Relaxed structures from a DFT study of these cases:
- interstitial F in Ni2Si (Pnma)
- a neutral Ni vacancy in Ni2Si (Pnma); the lowest of the inequivalent Ni sites
- F trapped at a vacancy of Ni in Ni2Si (Pnma); the lowest of the inequivalent Ni sites
- a neutral Si vacancy in Ni2Si (Pnma)
- F trapped at a vacancy of Si in Ni2Si (Pnma)
- F migration by the interstitial mechanism in Ni2Si (Pnma)

They can include metastable forms, forms that only their symmetry keeps from distorting, and reference structures, such as a clean host or a free molecule. Many lattices were held, and may come from another functional. Learned potentials proposed many of the starting structures, and made any amorphous part.

A supercell (1 F, 64 Ni and 32 Si atoms), relaxed in r2SCAN:
97
Lattice="0 7.394 7.0094 0 -7.394 7.0094 9.878 0 -7.0094" pbc="T T T"
Ni 9.023 0.945 -3.926
Ni 5.788 -0.914 -3.099
Si 8.426 -0.923 -2.743
Si 8.46 2.819 -2.726
Ni 7.206 -2.791 -2.083
Ni 7.202 0.946 -2.078
Ni 4.745 0.925 -1.464
Ni 9.665 0.909 -1.477
Ni 9.665 -2.789 -1.45
Ni 9.671 4.63 -1.428
Si 5.997 -0.918 -0.828
Si 5.963 2.775 -0.783
Ni 8.279 -0.932 -0.494
Ni 8.276 -4.617 -0.418
Ni 3.329 -0.928 -0.444
Ni 8.288 2.725 -0.392
Ni 6.612 -2.767 0.354
Ni 1.636 0.928 0.437
Ni 6.538 0.939 0.397
Ni 6.506 4.62 0.515
Si 8.832 -6.46 0.826
Si 3.862 -2.791 0.779
Si 8.854 -2.753 0.815
Si 3.917 0.914 0.783
Si 8.868 0.907 0.784
Si 8.796 4.602 0.806
Ni 5.14 -4.706 1.326
Ni 5.152 -0.958 1.408
Ni 0.181 -0.931 1.439
Ni 5.132 2.761 1.468
Ni 7.703 -0.749 1.842
Ni 2.642 -0.917 1.99
Ni 2.683 2.753 2.038
Ni 7.622 -4.564 2.062
Ni 7.602 2.719 2.081
Ni 7.606 6.465 2.065
Si 6.016 -2.899 2.445
Si 6.382 -6.45 2.683
Si 1.415 -2.781 2.712
Si 1.418 0.925 2.709
Si 6.287 0.861 2.696
Si 6.377 4.599 2.746
Ni 3.939 -2.76 3.108
Ni 9.292 -2.733 3.07
Ni 3.998 0.945 3.076
Ni 9.098 0.897 3.096
Ni 4.095 4.618 3.093
Ni 9.021 4.595 3.084
F 7.102 -2.004 3.452
Ni 0.84 -4.635 3.934
Ni 5.764 -4.611 3.906
Ni 0.83 -0.928 3.911
Ni 5.776 2.729 3.917
Ni 0.871 2.774 3.933
Ni 5.393 -0.845 4.004
Si 3.507 -4.632 4.321
Si 3.245 -0.906 4.277
Si 8.434 2.73 4.305
Si 3.509 2.782 4.313
Si 3.523 6.473 4.297
Si 8.798 -0.858 4.481
Ni 7.202 0.808 4.886
Ni 2.282 -6.454 4.982
Ni 2.218 -2.818 4.981
Ni 2.224 0.968 4.978
Ni 2.281 4.61 5.004
Ni 7.214 -2.917 5.277
Ni 4.698 -2.786 5.566
Ni 4.706 0.97 5.599
Ni 9.686 0.971 5.625
Ni 4.746 4.601 5.57
Si 1.065 -4.606 6.226
Si 1.022 -0.937 6.202
Si 5.957 -0.935 6.214
Si 0.993 2.771 6.223
Si 6.045 2.752 6.157
Si 1.051 6.48 6.233
Ni 3.329 -4.627 6.599
Ni 3.304 -0.93 6.562
Ni 8.23 -0.928 6.621
Ni 3.259 2.773 6.58
Ni 1.643 -2.771 7.445
Ni 1.584 0.924 7.423
Ni 6.601 0.912 7.405
Ni 1.592 4.616 7.445
Si 3.922 -2.765 7.813
Si 3.835 0.905 7.801
Ni 0.218 -4.619 8.458
Ni 0.271 -0.928 8.46
Ni 5.148 -0.887 8.452
Ni 0.191 2.771 8.481
Ni 2.727 -0.907 9.033
Ni 2.671 2.776 9.051
Si 1.597 -2.786 9.73
Si 1.48 0.943 9.704
Ni 4.097 0.933 10.086
Ni 1.047 -0.916 10.92

A supercell (1 F, 64 Ni and 32 Si atoms), relaxed in r2SCAN:
97
Lattice="0 7.394 7.0094 0 -7.394 7.0094 9.878 0 -7.0094" pbc="T T T"
Ni 9.012 0.92 -3.938
Ni 5.796 -0.938 -3.088
Si 8.438 -0.925 -2.718
Si 8.418 2.782 -2.712
Ni 7.22 -2.797 -2.099
Ni 7.192 0.925 -2.072
Ni 9.692 -2.75 -1.457
Ni 9.639 0.896 -1.467
Ni 9.637 4.639 -1.485
Ni 4.737 0.911 -1.425
Si 6.013 -0.934 -0.836
Si 5.995 2.748 -0.843
Ni 8.369 -4.608 -0.414
Ni 3.284 -0.927 -0.431
Ni 8.273 -0.926 -0.426
Ni 8.29 2.749 -0.409
Ni 6.632 -2.757 0.38
Ni 1.612 0.929 0.438
Ni 6.589 0.929 0.405
Ni 6.683 4.428 0.52
Si 8.922 -6.47 0.784
Si 3.84 -2.759 0.82
Si 8.88 -2.756 0.81
Si 3.877 0.916 0.817
Si 8.849 0.915 0.807
Si 8.926 4.607 0.787
Ni 5.149 -4.625 1.327
Ni 5.14 -0.925 1.329
Ni 5.122 2.75 1.432
Ni 0.21 -0.908 1.476
Ni 7.635 -4.622 2.042
Ni 2.682 -0.915 2.039
Ni 7.618 -0.901 2.046
Ni 7.602 6.424 2.037
Ni 7.628 2.711 2.144
Ni 2.66 2.785 2.061
Si 6.362 -2.841 2.604
Si 6.379 -6.474 2.705
Si 1.496 -2.766 2.739
Si 1.425 0.929 2.724
Si 6.266 0.912 2.658
Si 6.349 4.584 2.738
Ni 4.047 -2.829 3.085
Ni 9.008 -2.761 3.086
Ni 4.016 0.931 3.13
Ni 9.136 0.915 3.054
Ni 4.083 4.625 3.09
Ni 9.086 4.654 3.056
Ni 5.698 -1.111 3.694
Ni 0.97 -4.628 3.948
Ni 5.781 -4.617 3.89
Ni 0.849 -0.934 3.931
Ni 0.837 2.784 3.949
Ni 5.673 2.772 3.922
Si 3.518 -4.643 4.348
Si 3.42 -0.961 4.281
Si 8.424 -0.889 4.282
Si 3.394 2.82 4.316
Si 8.639 2.846 4.284
Si 3.539 6.463 4.317
Ni 7.375 1.182 4.796
Ni 2.285 -6.503 4.984
Ni 2.277 -2.787 5.019
Ni 7.162 -2.741 4.967
Ni 2.2 0.901 4.961
Ni 2.222 4.683 4.956
F 5.76 -0.005 5.318
Ni 9.713 0.918 5.54
Ni 4.726 -2.794 5.602
Ni 4.712 4.587 5.608
Ni 4.477 1.4 5.751
Si 1.022 -4.619 6.241
Si 1.048 -0.917 6.217
Si 0.87 2.78 6.241
Si 6.156 2.812 6.171
Si 1.019 6.479 6.218
Si 6.056 -1.169 6.534
Ni 3.297 -4.633 6.611
Ni 3.317 -0.902 6.597
Ni 8.3 -0.929 6.581
Ni 3.05 2.91 6.643
Ni 1.568 0.935 7.437
Ni 1.601 -2.771 7.451
Ni 6.7 0.937 7.485
Ni 1.532 4.653 7.455
Si 3.871 -2.766 7.822
Si 3.807 0.946 7.872
Ni 0.216 -4.613 8.498
Ni 0.22 -0.922 8.468
Ni 5.121 -0.89 8.505
Ni 0.216 2.765 8.526
Ni 2.679 -0.945 9.085
Ni 2.695 2.755 9.094
Si 1.405 -2.768 9.729
Si 1.5 0.907 9.736
Ni 4.108 0.924 10.127
Ni 0.827 -0.92 10.943

A supercell (1 F, 63 Ni and 32 Si atoms), relaxed in r2SCAN:
96
Lattice="0 7.394 7.0094 0 -7.394 7.0094 9.878 0 -7.0094" pbc="T T T"
Ni 8.996 0.901 -3.906
Ni 5.791 -0.929 -3.075
Si 8.351 2.772 -2.763
Si 8.443 -0.941 -2.676
Ni 7.197 -2.783 -2.053
Ni 7.191 0.907 -2.043
Ni 4.726 0.954 -1.454
Ni 9.666 -2.755 -1.436
Ni 9.605 0.757 -1.361
Ni 9.604 4.786 -1.362
Si 5.921 -0.931 -0.787
Si 6.017 2.772 -0.813
Ni 8.335 2.772 -0.465
Ni 8.286 -4.622 -0.423
Ni 8.156 -0.986 -0.389
Ni 3.366 -0.911 -0.421
Ni 6.558 -2.787 0.434
Ni 1.618 0.938 0.409
Ni 6.538 0.924 0.415
Ni 6.538 4.621 0.416
Si 8.852 -6.455 0.822
Si 3.892 -2.785 0.789
Si 8.852 -2.79 0.822
Si 3.897 0.936 0.803
Si 8.79 0.911 0.814
Si 8.791 4.633 0.814
Ni 5.145 -4.622 1.427
Ni 0.204 -0.942 1.39
Ni 5.151 2.772 1.443
Ni 5.142 -0.932 1.464
Ni 7.629 -4.623 2.033
Ni 2.67 -0.929 2.035
Ni 7.626 2.772 2.033
Ni 7.607 -0.911 2.068
Ni 2.695 2.772 2.096
Ni 7.607 6.454 2.069
Si 6.38 -6.471 2.713
Si 1.419 -2.766 2.677
Si 6.38 -2.773 2.713
Si 1.394 0.936 2.681
Si 6.377 0.922 2.698
Si 6.376 4.622 2.698
Ni 4.101 -2.785 3.066
Ni 8.995 -2.752 3.102
Ni 4.111 0.915 3.077
Ni 9.036 0.921 3.09
Ni 4.11 4.628 3.076
Ni 9.036 4.623 3.09
Ni 0.855 -4.622 3.929
Ni 5.786 -4.622 3.915
Ni 0.825 -0.91 3.897
Ni 5.791 -0.921 3.934
Ni 5.849 2.772 3.913
Si 3.506 -4.622 4.305
Si 3.531 -0.951 4.283
Si 8.442 -0.909 4.333
Si 3.625 2.772 4.312
Si 8.455 2.772 4.3
Si 3.531 6.495 4.283
F 0.978 2.772 4.593
Ni 2.255 -6.478 4.927
Ni 2.255 -2.766 4.928
Ni 2.309 0.836 4.889
Ni 2.307 4.709 4.888
Ni 7.19 -2.756 4.965
Ni 7.197 0.933 4.956
Ni 4.726 -2.803 5.556
Ni 9.665 0.905 5.573
Ni 4.733 0.955 5.566
Ni 4.733 4.59 5.565
Si 1.002 -4.622 6.215
Si 1.115 -0.943 6.173
Si 5.922 -0.919 6.222
Si 6.007 2.772 6.207
Si 1.114 6.487 6.173
Si 0.889 2.772 6.295
Ni 3.281 -4.621 6.586
Ni 3.367 -0.939 6.588
Ni 8.157 -0.865 6.62
Ni 3.242 2.773 6.553
Ni 1.619 -2.788 7.419
Ni 1.634 0.937 7.382
Ni 6.558 0.936 7.444
Ni 1.632 4.608 7.382
Si 3.898 -2.785 7.813
Si 3.893 0.936 7.798
Ni 0.203 -0.908 8.397
Ni 5.141 -0.916 8.473
Ni 0.196 2.771 8.506
Ni 0.251 -4.623 8.573
Ni 2.67 -0.92 9.044
Ni 2.676 2.772 9.063
Si 1.394 -2.786 9.69
Si 1.418 0.916 9.686
Ni 4.101 0.936 10.076
Ni 0.823 -0.94 10.905

A supercell (1 F, 63 Ni and 32 Si atoms), relaxed in r2SCAN:
96
Lattice="0 7.394 7.0094 0 -7.394 7.0094 9.878 0 -7.0094" pbc="T T T"
Ni 9.021 0.933 -3.943
Ni 5.76 -0.918 -3.062
Si 8.462 -0.926 -2.733
Si 8.45 2.779 -2.699
Ni 7.202 0.922 -2.061
Ni 7.195 -2.759 -2.04
Ni 9.678 0.943 -1.468
Ni 9.674 -2.789 -1.44
Ni 4.737 0.936 -1.431
Ni 9.67 4.689 -1.437
Si 5.989 -0.912 -0.787
Si 6.009 2.778 -0.794
Ni 8.233 -4.618 -0.413
Ni 3.354 -0.919 -0.401
Ni 8.273 -0.916 -0.438
Ni 8.28 2.795 -0.421
Ni 6.564 -2.768 0.425
Ni 1.644 0.89 0.409
Ni 6.606 0.939 0.425
Ni 6.582 4.637 0.444
Si 8.793 -6.495 0.785
Si 3.966 -2.765 0.807
Si 8.848 -2.782 0.798
Si 3.894 0.93 0.815
Si 8.88 0.949 0.792
Si 8.849 4.681 0.766
F 9.851 5.992 1.301
Ni 5.16 2.785 1.432
Ni 5.155 -4.628 1.457
Ni 5.186 -0.899 1.458
Ni 7.639 -0.923 2.048
Ni 7.614 -4.61 2.066
Ni 2.722 -0.923 2.098
Ni 2.683 2.755 2.057
Ni 7.635 2.775 2.051
Ni 7.539 6.521 2.061
Si 6.355 -6.452 2.723
Si 6.384 -2.764 2.708
Si 1.41 0.903 2.688
Si 6.398 0.93 2.705
Si 6.397 4.634 2.724
Si 1.513 -2.816 2.755
Ni 4.113 -2.776 3.095
Ni 9.041 -2.783 3.077
Ni 4.134 0.93 3.084
Ni 9.044 0.937 3.086
Ni 4.108 4.618 3.074
Ni 9.015 4.554 3.134
Ni 0.837 -4.646 3.943
Ni 5.779 -4.616 3.936
Ni 0.853 -0.947 3.909
Ni 5.802 -0.923 3.941
Ni 0.841 2.766 3.919
Ni 5.796 2.786 3.919
Si 3.509 -4.621 4.302
Si 3.526 -0.924 4.311
Si 8.455 -0.921 4.281
Si 3.519 2.768 4.293
Si 8.437 2.75 4.334
Si 3.492 6.465 4.303
Ni 2.261 -6.461 4.928
Ni 7.191 -2.782 4.946
Ni 2.261 0.918 4.931
Ni 7.183 0.941 4.947
Ni 2.259 4.601 4.915
Ni 2.266 -2.775 4.978
Ni 4.722 0.938 5.547
Ni 4.725 -2.8 5.574
Ni 9.656 0.851 5.625
Ni 4.73 4.631 5.554
Si 1.158 6.466 6.089
Si 1.034 -4.656 6.214
Si 1.025 -0.921 6.202
Si 5.848 -0.929 6.24
Si 1.047 2.81 6.199
Si 5.964 2.781 6.207
Ni 8.063 -0.905 6.503
Ni 3.312 -4.622 6.582
Ni 3.3 -0.924 6.586
Ni 3.348 2.764 6.575
Ni 1.603 -2.792 7.427
Ni 1.613 0.948 7.409
Ni 6.515 0.927 7.433
Ni 1.752 4.612 7.412
Si 3.877 -2.778 7.809
Si 3.896 0.92 7.807
Ni 0.208 -4.679 8.443
Ni 0.208 -0.922 8.428
Ni 5.109 -0.932 8.48
Ni 0.234 2.855 8.452
Ni 2.669 -0.931 9.055
Ni 2.701 2.748 9.055
Si 1.426 -2.794 9.692
Si 1.426 0.932 9.683
Ni 4.091 0.917 10.096
Ni 0.849 -0.925 10.868

A supercell (1 F, 64 Ni and 31 Si atoms), relaxed in r2SCAN:
96
Lattice="0 7.394 7.0094 0 -7.394 7.0094 9.878 0 -7.0094" pbc="T T T"
Ni 9.015 0.938 -3.925
Ni 5.76 -0.923 -3.081
Si 8.459 -0.924 -2.709
Si 8.443 2.788 -2.687
Ni 7.193 -2.767 -2.063
Ni 7.191 0.919 -2.064
Ni 4.728 0.957 -1.473
Ni 9.611 4.556 -1.478
Ni 9.659 -2.78 -1.433
Ni 9.656 0.928 -1.434
Si 5.918 -0.923 -0.796
Si 5.973 2.777 -0.808
Ni 8.232 -4.62 -0.405
Ni 3.417 -0.918 -0.438
Ni 8.215 -0.925 -0.432
Ni 8.219 2.764 -0.405
Ni 6.559 -2.767 0.414
Ni 1.579 0.899 0.415
Ni 6.557 0.918 0.415
Ni 6.577 4.613 0.421
Si 8.905 -6.506 0.763
Si 3.856 -2.768 0.789
Si 8.827 -2.765 0.798
Si 3.849 0.921 0.793
Si 8.825 0.914 0.798
Si 8.88 4.646 0.778
Ni 5.147 -4.612 1.427
Ni 5.145 2.759 1.43
Ni 5.145 -0.924 1.452
Ni 0.184 -0.93 1.566
Ni 2.683 -0.925 2.048
Ni 7.617 -4.613 2.061
Ni 7.619 -0.925 2.077
Ni 2.679 2.776 2.062
Ni 7.616 2.766 2.065
Ni 7.617 6.467 2.067
Si 6.379 -6.472 2.7
Si 1.418 -2.769 2.692
Si 6.361 -2.768 2.693
Si 1.418 0.919 2.684
Si 6.362 0.919 2.695
Si 6.377 4.622 2.702
Ni 4.096 -2.772 3.07
Ni 9.038 -2.767 3.075
Ni 4.098 0.922 3.073
Ni 9.039 0.92 3.073
Ni 4.12 4.63 3.059
Ni 9.018 4.605 3.091
Ni 0.827 -4.613 3.915
Ni 5.788 -4.621 3.916
Ni 0.855 -0.923 3.95
Ni 5.743 -0.923 3.922
Ni 0.822 2.76 3.913
Ni 5.792 2.77 3.92
Si 3.523 -4.615 4.283
Si 3.482 -0.925 4.296
Si 8.516 -0.925 4.327
Si 3.528 2.764 4.283
Si 8.447 2.754 4.324
Si 3.47 6.471 4.287
Ni 2.28 -6.398 4.919
Ni 2.252 -2.784 4.945
Ni 7.166 -2.748 4.927
Ni 2.254 0.935 4.943
Ni 7.176 0.898 4.932
Ni 2.289 4.534 4.909
Ni 9.629 0.964 5.523
Ni 4.731 4.593 5.538
Ni 4.715 -2.777 5.559
Ni 4.721 0.929 5.563
F 1.145 6.354 6.104
Si 1.039 -4.644 6.205
Si 1.036 -0.926 6.218
Si 5.967 -0.925 6.204
Si 1.046 2.786 6.203
Si 5.981 2.767 6.204
Ni 3.302 -4.622 6.578
Ni 3.313 -0.924 6.576
Ni 8.207 -0.929 6.583
Ni 3.307 2.773 6.579
Ni 1.625 -2.781 7.427
Ni 1.623 0.928 7.425
Ni 6.592 0.929 7.432
Ni 1.58 4.639 7.438
Si 3.896 -2.776 7.801
Si 3.893 0.926 7.801
Ni 0.203 -4.613 8.449
Ni 0.214 -0.926 8.448
Ni 5.164 -0.922 8.437
Ni 0.201 2.762 8.445
Ni 2.693 -0.925 9.039
Ni 2.678 2.772 9.068
Si 1.427 -2.772 9.713
Si 1.432 0.925 9.71
Ni 4.119 0.916 10.068
Ni 0.907 -0.915 10.923

A supercell (1 F, 64 Ni and 31 Si atoms), relaxed in r2SCAN:
96
Lattice="0 7.394 7.0094 0 -7.394 7.0094 9.878 0 -7.0094" pbc="T T T"
Ni 9.01 0.933 -3.94
Ni 5.761 -0.926 -3.09
Si 8.454 -0.928 -2.719
Si 8.437 2.783 -2.697
Ni 7.193 -2.774 -2.072
Ni 7.187 0.914 -2.072
Ni 4.723 0.951 -1.481
Ni 9.586 4.528 -1.476
Ni 9.657 -2.789 -1.443
Ni 9.651 0.918 -1.445
Si 5.921 -0.927 -0.805
Si 5.963 2.772 -0.815
Ni 8.235 -4.63 -0.415
Ni 3.401 -0.915 -0.448
Ni 8.216 -0.934 -0.441
Ni 8.208 2.751 -0.413
Ni 6.558 -2.772 0.405
Ni 1.58 0.886 0.398
Ni 6.549 0.912 0.408
Ni 6.565 4.608 0.413
Si 8.915 -6.52 0.743
Si 3.853 -2.771 0.778
Si 8.825 -2.774 0.789
Si 3.845 0.917 0.785
Si 8.82 0.906 0.786
Si 8.857 4.636 0.78
Ni 5.144 -4.615 1.418
Ni 5.139 -0.93 1.444
Ni 5.137 2.754 1.425
Ni 0.183 -0.943 1.548
Ni 2.675 -0.93 2.034
Ni 7.613 -4.616 2.051
Ni 7.613 -0.93 2.065
Ni 2.673 2.773 2.055
Ni 7.608 2.762 2.057
Ni 7.614 6.462 2.056
Si 6.375 -6.475 2.691
Si 1.413 -2.775 2.691
Si 6.354 -2.773 2.683
Si 1.411 0.915 2.67
Si 6.355 0.914 2.688
Si 6.372 4.618 2.695
Ni 4.089 -2.775 3.063
Ni 9.037 -2.769 3.068
Ni 4.088 0.917 3.066
Ni 9.033 0.917 3.058
Ni 4.118 4.627 3.054
Ni 9.014 4.6 3.086
Ni 0.826 -4.62 3.909
Ni 5.782 -4.625 3.908
Ni 0.849 -0.926 3.938
Ni 5.737 -0.926 3.914
Ni 0.818 2.757 3.905
Ni 5.786 2.767 3.913
Si 3.518 -4.62 4.278
Si 3.477 -0.93 4.288
Si 8.503 -0.928 4.311
Si 8.443 2.748 4.315
Si 3.525 2.759 4.276
Si 3.472 6.471 4.28
Ni 2.273 -6.41 4.918
Ni 2.247 -2.788 4.938
Ni 7.154 -2.753 4.915
Ni 2.249 0.929 4.933
Ni 7.171 0.896 4.925
Ni 2.296 4.523 4.896
Ni 9.631 0.946 5.506
Ni 4.73 4.594 5.537
Ni 4.707 -2.781 5.554
Ni 4.716 0.926 5.556
F 1.108 6.174 6.015
Si 1.029 -4.658 6.199
Si 1.031 -0.933 6.207
Si 5.96 -0.928 6.197
Si 1.042 2.77 6.194
Si 5.98 2.762 6.197
Ni 3.293 -4.628 6.57
Ni 3.307 -0.929 6.569
Ni 8.199 -0.939 6.571
Ni 3.302 2.769 6.571
Ni 1.616 -2.79 7.417
Ni 1.617 0.919 7.416
Ni 6.594 0.925 7.426
Ni 1.576 4.623 7.445
Si 3.888 -2.78 7.796
Si 3.889 0.922 7.793
Ni 0.198 -4.623 8.443
Ni 0.208 -0.936 8.438
Ni 5.16 -0.925 8.431
Ni 0.193 2.754 8.438
Ni 2.688 -0.93 9.032
Ni 2.675 2.768 9.06
Si 1.422 -2.774 9.704
Si 1.43 0.926 9.696
Ni 4.113 0.916 10.061
Ni 0.905 -0.895 10.904
